Relaxed crystal structures

Tm4S3 (R-3m), relaxed in r2SCAN+D4:
{"group": "R-3m", "cell": {"a": 3.741, "c": 37.293}, "sites": [["Tm", "6c", 0, 0, 0.1291], ["Tm", "6c", 0, 0, 0.3782], ["S", "3a", 0, 0, 0], ["S", "6c", 0, 0, 0.2477]]}

Rh3Al4 (R-3m), relaxed in r2SCAN+D4:
{"group": "R-3m", "cell": {"a": 4.174, "c": 20.132}, "sites": [["Rh", "3a", 0, 0, 0], ["Rh", "6c", 0, 0, 0.2526], ["Al", "6c", 0, 0, 0.1292], ["Al", "6c", 0, 0, 0.3817]]}

Ag3Al4 (R-3m), relaxed in r2SCAN+D4:
{"group": "R-3m", "cell": {"a": 2.92, "c": 46.223}, "sites": [["Ag", "3a", 0, 0, 0], ["Ag", "6c", 0, 0, 0.1411], ["Al", "6c", 0, 0, 0.2861], ["Al", "6c", 0, 0, 0.4282]]}

Ag3Al4 (R-3m), relaxed in LDA:
{"group": "R-3m", "cell": {"a": 2.91, "c": 45.249}, "sites": [["Ag", "3a", 0, 0, 0], ["Ag", "6c", 0, 0, 0.1413], ["Al", "6c", 0, 0, 0.2863], ["Al", "6c", 0, 0, 0.4288]]}

Ho4Ir3 (R-3m), relaxed in r2SCAN+D4:
{"group": "R-3m", "cell": {"a": 4.738, "c": 23.321}, "sites": [["Ho", "6c", 0, 0, 0.1257], ["Ho", "6c", 0, 0, 0.3763], ["Ir", "3a", 0, 0, 0], ["Ir", "6c", 0, 0, 0.25]]}

Sc4Ir3 (R-3m), relaxed in r2SCAN+D4:
{"group": "R-3m", "cell": {"a": 4.502, "c": 22.019}, "sites": [["Sc", "6c", 0, 0, 0.1269], ["Sc", "6c", 0, 0, 0.378], ["Ir", "3a", 0, 0, 0], ["Ir", "6c", 0, 0, 0.251]]}

Ta4Nb3 (R-3m), relaxed in r2SCAN+D4:
{"group": "R-3m", "cell": {"a": 4.673, "c": 19.923}, "sites": [["Ta", "6c", 0, 0, 0.1416], ["Ta", "6c", 0, 0, 0.2855], ["Nb", "3a", 0, 0, 0], ["Nb", "6c", 0, 0, 0.4296]]}
